Relaxed structures: Pnnm CrB4(001) on Pm-3m SrMg(110)

6 cells of CrB4(001) on 6 of SrMg(110), with [120] along [1-10]; the film is strained by +0.1% and −3.8% in the plane and +1.7% along its normal. The learned potential PET-MAD placed the film on the substrate, for up to three pairs of terminations. DFT then relaxed up to 6 Å on each side of the interface, with the rest of the substrate held and the rest of the film rigid, and the same atoms of each slab alone.

The interface (168 B, 42 Cr, 24 Mg and 24 Sr atoms), relaxed in r2SCAN+rVV10:
258
Lattice="0 11.8202 0 -12.5372 -5.9101 0 0 0 33.6" pbc="T T F"
Sr -8.358 -2.964 7.001
Sr -8.358 2.946 7.001
Sr -4.179 2.946 7.001
Sr 0 2.946 7.001
Sr -4.179 8.857 7.001
Sr 0 8.857 7.001
Mg -10.448 -0.008 7.207
Mg -6.269 -0.008 7.207
Mg -2.09 -0.008 7.207
Mg -10.448 5.902 7.207
Mg -6.269 5.902 7.207
Mg -2.09 5.902 7.207
Mg -10.445 -2.954 9.9
Mg -6.266 -2.954 9.9
Mg -10.445 2.956 9.9
Mg -6.266 2.956 9.9
Mg -2.087 2.956 9.9
Mg -2.087 8.866 9.9
Sr -8.358 -0.001 10.008
Sr -4.179 -0.001 10.008
Sr -8.358 5.909 10.008
Sr -4.179 5.909 10.008
Sr 0.001 5.909 10.008
Sr 0.001 11.819 10.008
Sr -12.469 -3.105 12.811
Mg -10.466 -0.07 12.828
Mg -2.087 -0.009 12.831
Mg -2.065 5.893 12.751
Mg -6.232 5.971 12.83
Sr -4.221 8.987 12.804
Sr -8.338 2.944 12.867
Sr -4.116 3.009 13.013
Sr -0.026 8.809 13.012
Sr -8.342 -2.956 13.159
Mg -6.335 0.119 13.256
Mg -10.313 5.78 13.265
Sr -0.169 5.208 15.59
Sr -3.916 6.597 15.584
Sr -4.007 -0.088 15.936
Sr -0.108 0.043 15.928
Mg -6.181 2.459 15.935
Mg -10.447 3.425 15.93
Sr -9.084 0.351 16.075
Sr -7.537 5.53 16.078
Mg -10.545 -3.282 16.429
Mg -6.104 -2.694 16.408
Mg -3.095 3.367 16.833
Mg -0.975 8.436 16.848
B -11.953 -2.236 18.096
B -11.509 -0.632 18.141
B -5.68 0.686 18.111
B -9.823 2.64 18.102
B -6.774 3.268 18.106
B -10.921 5.226 18.105
B -3.559 5.578 18.136
B -0.501 6.239 18.141
B -5.09 6.542 18.138
B -4.647 8.148 18.09
B -8.844 -1.652 18.158
Cr -7.226 -0.526 18.224
B -2.568 1.307 18.152
Cr -11.437 1.477 18.162
B -7.135 1.646 18.169
B -5.254 2.284 18.169
Cr -0.98 2.472 18.198
B -11.342 3.626 18.17
B -9.47 4.262 18.172
Cr -5.161 4.43 18.161
B -0.895 4.604 18.208
Cr -9.372 6.435 18.226
B -3.166 7.214 18.201
B -7.752 7.56 18.154
Cr -3.078 9.346 18.198
B -1.489 10.508 18.162
B -9.152 -3.277 18.308
B -7.446 -2.635 18.309
B -2.859 -0.32 18.373
B -1.201 0.317 18.382
B -11.84 -3.425 19.492
B -8.941 -0.474 19.501
B -5.56 -0.499 19.496
B -10.668 0.059 19.51
B -8.015 0.938 19.518
B -9.74 1.477 19.476
B -2.67 2.474 19.532
B -12.194 2.908 19.524
B -4.402 3.001 19.523
B -1.749 3.888 19.544
B -6.857 4.432 19.477
B -3.489 4.428 19.518
B -8.582 4.971 19.517
B -5.927 5.85 19.509
B -11.036 6.406 19.498
B -7.655 6.383 19.5
B -0.571 7.393 19.52
B -2.313 7.929 19.542
B -4.757 9.335 19.49
B -1.389 9.341 19.535
B -10.13 -3.987 19.563
Cr -10.394 -1.96 19.586
B -6.467 -1.924 19.563
B -3.867 -1.058 19.563
Cr -4.112 0.977 19.574
B -0.191 1.057 19.565
Cr -8.299 2.955 19.596
Cr -12.485 4.932 19.574
Cr -2.03 5.909 19.584
Cr -6.203 7.869 19.587
B -9.233 -3.28 20.985
B -7.364 -2.631 20.986
B -11.893 -2.326 20.974
B -8.887 -1.598 20.979
B -11.533 -0.653 20.971
Cr -7.252 -0.493 20.993
B -2.965 -0.33 20.99
B -1.095 0.328 20.991
B -5.624 0.622 20.972
B -2.617 1.353 20.987
Cr -11.434 1.481 20.98
B -7.147 1.644 20.972
B -5.269 2.293 20.975
Cr -0.988 2.468 20.993
B -9.8 2.587 20.969
B -6.796 3.321 20.969
B -11.327 3.616 20.976
B -9.449 4.265 20.972
Cr -5.162 4.427 20.979
B -0.878 4.603 20.985
B -10.972 5.287 20.973
B -3.535 5.542 20.981
B -0.524 6.277 20.981
Cr -9.344 6.402 20.992
B -5.064 6.562 20.971
B -3.182 7.215 20.985
B -7.709 7.506 20.979
B -4.704 8.235 20.974
Cr -3.071 9.351 20.992
B -1.443 10.466 20.989
B -10.073 -3.986 22.413
B -11.842 -3.464 22.413
Cr -10.389 -1.971 22.413
B -6.522 -1.925 22.413
B -3.805 -1.031 22.413
B -8.929 -0.48 22.413
B -5.573 -0.509 22.413
B -10.701 0.045 22.413
B -7.984 0.939 22.413
Cr -4.12 0.984 22.413
B -0.253 1.03 22.413
B -9.752 1.461 22.413
B -2.661 2.475 22.413
B -12.163 2.909 22.413
Cr -8.299 2.954 22.413
B -4.432 3 22.413
B -1.715 3.894 22.413
B -6.84 4.445 22.413
B -3.484 4.416 22.413
Cr -12.478 4.924 22.413
B -8.611 4.97 22.413
B -5.894 5.864 22.413
Cr -2.031 5.909 22.413
B -11.019 6.415 22.413
B -7.663 6.386 22.413
B -0.571 7.4 22.413
Cr -6.21 7.879 22.413
B -2.343 7.925 22.413
B -1.394 9.341 22.413
B -4.75 9.37 22.413
B -9.233 -3.28 23.841
B -7.366 -2.63 23.84
B -11.888 -2.334 23.832
B -8.887 -1.608 23.831
B -11.546 -0.66 23.84
Cr -7.254 -0.492 23.838
B -2.964 -0.325 23.841
B -1.098 0.325 23.84
B -5.62 0.621 23.832
B -2.618 1.347 23.831
Cr -11.433 1.478 23.838
B -7.143 1.646 23.841
B -5.277 2.295 23.84
Cr -0.985 2.463 23.838
B -9.799 2.591 23.832
B -6.797 3.317 23.831
B -11.322 3.616 23.841
B -9.456 4.265 23.84
Cr -5.164 4.433 23.838
B -0.875 4.601 23.841
B -10.976 5.287 23.831
B -3.53 5.546 23.832
B -0.529 6.272 23.831
Cr -9.343 6.403 23.838
B -5.054 6.571 23.841
B -3.187 7.22 23.84
B -7.709 7.516 23.832
B -4.708 8.242 23.831
Cr -3.075 9.358 23.838
B -1.44 10.471 23.832
Cr -10.388 -1.971 25.239
Cr -4.12 0.984 25.239
Cr -8.299 2.955 25.239
Cr -12.478 4.925 25.239
Cr -2.03 5.91 25.239
Cr -6.209 7.88 25.239
B -10.109 -3.996 25.283
B -11.825 -3.451 25.317
B -6.483 -1.914 25.28
B -3.84 -1.041 25.283
B -8.95 -0.487 25.317
B -5.557 -0.496 25.317
B -10.662 0.056 25.28
B -8.019 0.929 25.283
B -0.215 1.041 25.28
B -9.736 1.474 25.317
B -2.681 2.468 25.317
B -12.198 2.899 25.283
B -4.394 3.011 25.28
B -1.751 3.884 25.283
B -6.86 4.438 25.317
B -3.467 4.429 25.317
B -8.573 4.981 25.28
B -5.93 5.854 25.283
B -11.039 6.408 25.317
B -7.646 6.399 25.317
B -0.592 7.393 25.317
B -2.304 7.936 25.28
B -4.771 9.363 25.317
B -1.377 9.354 25.317
B -9.139 -3.276 26.529
B -7.455 -2.633 26.526
B -11.634 -0.663 26.526
B -2.871 -0.321 26.529
B -1.186 0.322 26.526
B -7.05 1.649 26.529
B -5.365 2.292 26.526
B -11.229 3.619 26.529
B -9.544 4.262 26.526
B -0.781 4.604 26.529
B -4.96 6.574 26.529
B -3.276 7.217 26.526
B -11.941 -2.27 26.603
B -8.833 -1.669 26.601
Cr -7.254 -0.493 26.562
B -5.673 0.685 26.603
B -2.564 1.286 26.601
Cr -11.433 1.477 26.562
Cr -0.985 2.462 26.562
B -9.852 2.655 26.603
B -6.743 3.256 26.601
Cr -5.164 4.432 26.562
B -10.922 5.226 26.601
B -3.583 5.61 26.603
B -0.475 6.211 26.601
Cr -9.343 6.402 26.562
B -7.762 7.58 26.603
B -4.654 8.181 26.601
Cr -3.074 9.357 26.562
B -1.494 10.535 26.603

The strained slab of Pnnm CrB4(001) alone (168 B and 42 Cr atoms), relaxed in r2SCAN+rVV10:
210
Lattice="0 11.8202 0 -12.5372 -5.9101 0 0 0 21.6" pbc="T T F"
B -11.937 -2.302 6.559
B -8.8 -1.649 6.559
B -5.669 0.653 6.559
B -2.531 1.306 6.559
B -9.848 2.623 6.559
B -6.711 3.276 6.56
B -10.89 5.247 6.559
B -3.579 5.578 6.559
B -0.442 6.231 6.56
B -7.759 7.548 6.559
B -4.621 8.202 6.56
B -1.49 10.503 6.559
B -9.096 -3.268 6.672
B -7.463 -2.653 6.673
B -11.642 -0.683 6.673
Cr -7.235 -0.498 6.661
B -2.827 -0.313 6.673
B -1.194 0.302 6.673
Cr -11.414 1.472 6.661
B -7.006 1.657 6.673
B -5.373 2.272 6.673
Cr -0.966 2.457 6.661
B -11.185 3.628 6.672
B -9.553 4.242 6.673
Cr -5.145 4.427 6.661
B -0.737 4.612 6.673
Cr -9.324 6.397 6.661
B -4.916 6.583 6.673
B -3.284 7.197 6.673
Cr -3.056 9.352 6.661
B -10.071 -4.003 7.931
B -11.799 -3.496 7.892
Cr -10.369 -1.975 7.91
B -6.488 -1.918 7.932
B -3.802 -1.048 7.931
B -8.939 -0.455 7.892
B -5.53 -0.541 7.892
B -10.667 0.052 7.932
B -7.981 0.922 7.931
Cr -4.1 0.98 7.91
B -0.219 1.037 7.932
B -9.709 1.429 7.892
B -2.671 2.5 7.892
B -12.16 2.892 7.932
Cr -8.279 2.95 7.91
B -4.398 3.007 7.932
B -1.713 3.877 7.931
B -3.44 4.384 7.892
B -6.85 4.471 7.893
Cr -12.458 4.92 7.91
B -8.578 4.978 7.932
B -5.892 5.847 7.932
Cr -2.011 5.905 7.91
B -11.029 6.441 7.892
B -7.62 6.354 7.892
B -0.581 7.426 7.893
Cr -6.19 7.875 7.91
B -2.309 7.932 7.932
B -1.351 9.309 7.892
B -4.76 9.396 7.892
B -9.21 -3.283 9.369
B -7.349 -2.638 9.369
B -11.865 -2.349 9.365
B -8.873 -1.602 9.366
B -11.528 -0.667 9.369
Cr -7.235 -0.498 9.396
B -2.941 -0.328 9.369
B -1.081 0.318 9.369
B -5.596 0.607 9.365
B -2.605 1.353 9.366
Cr -11.414 1.472 9.396
B -7.12 1.642 9.369
B -5.26 2.288 9.369
Cr -0.966 2.457 9.396
B -9.775 2.577 9.365
B -6.784 3.323 9.366
B -11.3 3.612 9.369
B -9.439 4.258 9.369
Cr -5.145 4.427 9.396
B -0.852 4.597 9.369
B -10.963 5.293 9.366
B -3.507 5.532 9.365
B -0.515 6.278 9.366
Cr -9.324 6.397 9.396
B -5.031 6.567 9.369
B -3.17 7.213 9.369
B -7.686 7.502 9.365
B -4.694 8.248 9.366
Cr -3.056 9.352 9.396
B -1.417 10.457 9.365
B -10.055 -3.99 10.801
B -11.824 -3.469 10.801
Cr -10.371 -1.975 10.801
B -6.504 -1.93 10.801
B -3.787 -1.035 10.801
B -8.911 -0.484 10.801
B -5.555 -0.514 10.801
B -10.683 0.04 10.801
B -7.966 0.935 10.801
Cr -4.102 0.98 10.801
B -0.235 1.025 10.801
B -9.734 1.456 10.801
B -2.643 2.471 10.801
B -12.145 2.905 10.801
Cr -8.281 2.95 10.801
B -4.414 2.995 10.801
B -1.697 3.89 10.801
B -6.822 4.441 10.801
B -3.466 4.412 10.801
Cr -12.46 4.92 10.801
B -8.593 4.965 10.801
B -5.876 5.86 10.801
Cr -2.013 5.905 10.801
B -11.001 6.411 10.801
B -7.645 6.382 10.801
B -0.553 7.396 10.801
Cr -6.191 7.875 10.801
B -2.325 7.92 10.801
B -1.376 9.337 10.801
B -4.732 9.366 10.801
B -9.215 -3.284 12.229
B -7.348 -2.635 12.229
B -11.87 -2.338 12.22
B -8.869 -1.613 12.219
B -11.527 -0.665 12.229
Cr -7.236 -0.497 12.226
B -2.946 -0.329 12.229
B -1.08 0.32 12.229
B -5.601 0.617 12.22
B -2.6 1.342 12.219
Cr -11.415 1.473 12.226
B -7.125 1.641 12.229
B -5.259 2.29 12.229
Cr -0.967 2.458 12.226
B -9.781 2.587 12.22
B -6.779 3.312 12.219
B -11.304 3.611 12.229
B -9.438 4.26 12.229
Cr -5.146 4.428 12.226
B -0.857 4.596 12.229
B -10.958 5.282 12.219
B -3.512 5.542 12.22
B -0.51 6.267 12.219
Cr -9.325 6.398 12.226
B -5.035 6.566 12.229
B -3.169 7.215 12.229
B -7.691 7.512 12.22
B -4.69 8.237 12.219
Cr -3.057 9.353 12.226
B -1.422 10.467 12.22
Cr -10.37 -1.975 13.627
Cr -4.101 0.98 13.627
Cr -8.281 2.95 13.627
Cr -12.46 4.92 13.627
Cr -2.012 5.905 13.627
Cr -6.191 7.875 13.627
B -10.091 -4 13.671
B -11.807 -3.456 13.705
B -6.465 -1.919 13.668
B -3.822 -1.045 13.671
B -8.931 -0.492 13.705
B -5.538 -0.501 13.705
B -10.644 0.051 13.668
B -8.001 0.925 13.671
B -0.197 1.036 13.668
B -9.718 1.469 13.705
B -2.663 2.463 13.705
B -12.18 2.895 13.671
B -4.376 3.006 13.668
B -1.733 3.88 13.671
B -6.842 4.434 13.705
B -3.449 4.424 13.705
B -8.555 4.976 13.668
B -5.912 5.85 13.671
B -11.021 6.404 13.705
B -7.628 6.394 13.705
B -0.573 7.389 13.705
B -2.286 7.931 13.668
B -1.359 9.349 13.705
B -4.752 9.359 13.705
B -9.121 -3.28 14.917
B -7.437 -2.638 14.914
B -11.616 -0.667 14.914
B -2.853 -0.325 14.917
B -1.168 0.318 14.914
B -7.032 1.645 14.917
B -5.347 2.288 14.914
B -11.211 3.615 14.917
B -9.526 4.258 14.914
B -0.763 4.6 14.917
B -4.942 6.57 14.917
B -3.258 7.213 14.914
B -11.923 -2.275 14.991
B -8.815 -1.674 14.989
Cr -7.235 -0.498 14.95
B -5.655 0.68 14.991
B -2.546 1.281 14.989
Cr -11.415 1.472 14.95
Cr -0.967 2.457 14.95
B -9.834 2.651 14.991
B -6.725 3.251 14.989
Cr -5.146 4.427 14.95
B -10.904 5.221 14.989
B -3.565 5.606 14.991
B -0.457 6.206 14.989
Cr -9.325 6.397 14.95
B -7.744 7.576 14.991
B -4.636 8.176 14.989
Cr -3.056 9.352 14.95
B -1.476 10.531 14.991
